Relaxed point defects in MgTi4N5 (R-3m)

Each is one defect in a periodic cell, named by the atoms that it adds and removes. Nearby atoms may have rearranged, and its site needn't be the most stable one. Unless it was free, the lattice is the bulk crystal's, which may come from another functional.

One N vacancy (Mg9N44Ti36), relaxed in r2SCAN:
89
Lattice="4.4972 7.7893 0 -8.9943 0 0 5.9962 3.4619 12.3108" pbc="T T T"
Mg -8.99 0.002 0.003
Mg -6.001 0.008 0.003
Mg -7.491 2.588 0.003
Mg -4.497 2.596 0
Mg 2.997 5.194 0
Mg 1.5 7.788 0
N -7.497 0.864 1.343
N -4.496 0.865 1.346
N -1.499 0.866 1.34
N -5.996 3.464 1.346
N -3.005 3.458 1.342
N 0.007 3.458 1.343
N -4.497 6.058 1.34
N -1.499 6.066 1.343
N 1.498 6.058 1.339
Ti -5.995 1.732 2.501
Ti -2.984 1.74 2.462
Ti -0.014 1.741 2.462
Ti -4.483 4.335 2.462
Ti -1.498 4.328 2.54
Ti 1.484 4.335 2.461
Ti -2.997 6.906 2.462
Ti -0.001 6.907 2.461
Ti 2.999 6.924 2.51
N -4.5 2.595 3.717
N -1.499 2.589 3.716
N 1.501 2.595 3.717
N -3.005 5.196 3.716
N 0.007 5.197 3.716
N 2.998 5.193 3.718
N -1.499 7.792 3.717
N 1.499 7.789 3.718
N 4.497 7.789 3.719
Ti -3.064 3.424 4.885
Ti 0.065 3.424 4.886
Ti 2.998 3.496 4.945
Ti 1.462 6.037 4.944
Ti 4.534 6.037 4.944
Ti -1.499 6.134 4.886
Ti 0.03 8.637 4.945
Ti 5.965 8.637 4.945
Ti 2.998 8.697 4.944
N -2.992 1.741 6.155
N -0.006 1.741 6.155
N -4.486 4.327 6.155
N 1.487 4.327 6.155
N -2.992 6.914 6.155
N -0.006 6.914 6.155
N 2.998 6.924 6.151
N 7.495 9.52 6.16
Ti -1.499 2.521 7.425
Ti -4.46 2.618 7.367
Ti 1.463 2.618 7.366
Ti -3.063 5.231 7.425
Ti 0.065 5.231 7.425
Ti 2.998 5.159 7.366
Ti -1.499 7.747 7.366
Ti 1.469 7.807 7.366
Ti 4.528 7.807 7.366
N -3.005 3.458 8.595
N 0.006 3.458 8.595
N 2.998 3.462 8.592
N -1.499 6.066 8.595
N 1.502 6.06 8.594
N 4.495 6.06 8.594
N 0 8.655 8.592
N 2.998 8.652 8.594
N 5.996 8.655 8.592
Ti -1.5 4.327 9.771
Ti 1.485 4.319 9.848
Ti 4.512 4.32 9.85
Ti -0.014 6.915 9.848
Ti 2.997 6.923 9.809
Ti 6.011 6.914 9.848
Ti 1.5 9.537 9.85
Ti 4.496 9.538 9.848
Ti 7.495 9.52 9.801
N 0.007 5.197 10.969
N 2.998 5.191 10.965
N 5.99 5.197 10.968
N 1.497 7.79 10.965
N 4.499 7.79 10.968
N 7.496 7.789 10.971
N 2.998 10.378 10.968
N 5.996 10.386 10.971
N 8.995 10.386 10.971
Mg 4.493 6.067 12.308
Mg 3.003 8.647 12.308
Mg 5.992 8.652 12.308
